Relaxed crystal structures

Ti2Mo3As4 (C2/m), relaxed in r2SCAN:
{"group": "I2/m", "cell": {"a": 9.875, "b": 3.364, "c": 9.418, "beta": 90.5}, "sites": [["Mo", "2a", 0, 0, 0], ["Mo", "4i", 0.3062, 0, 0.3714], ["Ti", "4i", 0.6147, 0, 0.3064], ["As", "4i", 0.0608, 0, 0.2889], ["As", "4i", 0.7277, 0, 0.0589]]}

Ti3Mo2As4 (C2/m), relaxed in r2SCAN:
{"group": "I2/m", "cell": {"a": 10.041, "b": 3.353, "c": 9.397, "beta": 92.24}, "sites": [["Ti", "2a", 0, 0, 0], ["Mo", "4i", 0.3095, 0, 0.364], ["Ti", "4i", 0.6197, 0, 0.2938], ["As", "4i", 0.0614, 0, 0.29], ["As", "4i", 0.7362, 0, 0.0572]]}

Ti3Mo2As4 (Cm), relaxed in r2SCAN:
{"group": "Im", "cell": {"a": 9.952, "b": 3.421, "c": 9.411, "beta": 89.88}, "sites": [["Mo", "2a", 0, 0, 0], ["Mo", "2a", 0.3103, 0, 0.3765], ["Ti", "2a", 0.6992, 0, 0.6351], ["Ti", "2a", 0.6126, 0, 0.3097], ["Ti", "2a", 0.3901, 0, 0.6926], ["As", "2a", 0.0617, 0, 0.2838], ["As", "2a", 0.9403, 0, 0.7156], ["As", "2a", 0.7283, 0, 0.0621], ["As", "2a", 0.2653, 0, 0.9404]]}

TiMo4As4 (Cm), relaxed in r2SCAN:
{"group": "Im", "cell": {"a": 9.617, "b": 3.307, "c": 9.662, "beta": 90.02}, "sites": [["Mo", "2a", 0, 0, 0], ["Mo", "2a", 0.3054, 0, 0.3813], ["Ti", "2a", 0.6979, 0, 0.6255], ["Mo", "2a", 0.6241, 0, 0.3018], ["Mo", "2a", 0.3763, 0, 0.6978], ["As", "2a", 0.0575, 0, 0.2791], ["As", "2a", 0.9409, 0, 0.7161], ["As", "2a", 0.7127, 0, 0.0585], ["As", "2a", 0.2826, 0, 0.9409]]}

MoRuAs2 (P21/m), relaxed in r2SCAN:
{"group": "P2_1/m", "cell": {"a": 5.741, "b": 3.507, "c": 6.29, "beta": 90.53}, "sites": [["Mo", "2e", 0.0111, 0.25, 0.1836], ["Ru", "2e", 0.5123, 0.25, 0.2958], ["As", "2e", 0.1994, 0.25, 0.5716], ["As", "2e", 0.6784, 0.25, 0.9195]]}

LiMo5As4 (I-4), relaxed in r2SCAN:
{"group": "I-4", "cell": {"a": 9.766, "c": 3.347}, "sites": [["Mo", "2a", 0, 0, 0], ["Mo", "8g", 0.2977, 0.3842, 0.0053], ["As", "8g", 0.065, 0.2722, 0.9928], ["Li", "2c", 0, 0.5, 0.25]]}

Mo4CuAs4 (I4/m), relaxed in r2SCAN:
{"group": "I4/m", "cell": {"a": 9.397, "c": 3.369}, "sites": [["Cu", "2a", 0, 0, 0], ["Mo", "8h", 0.3034, 0.3731, 0], ["As", "8h", 0.0577, 0.2838, 0]]}
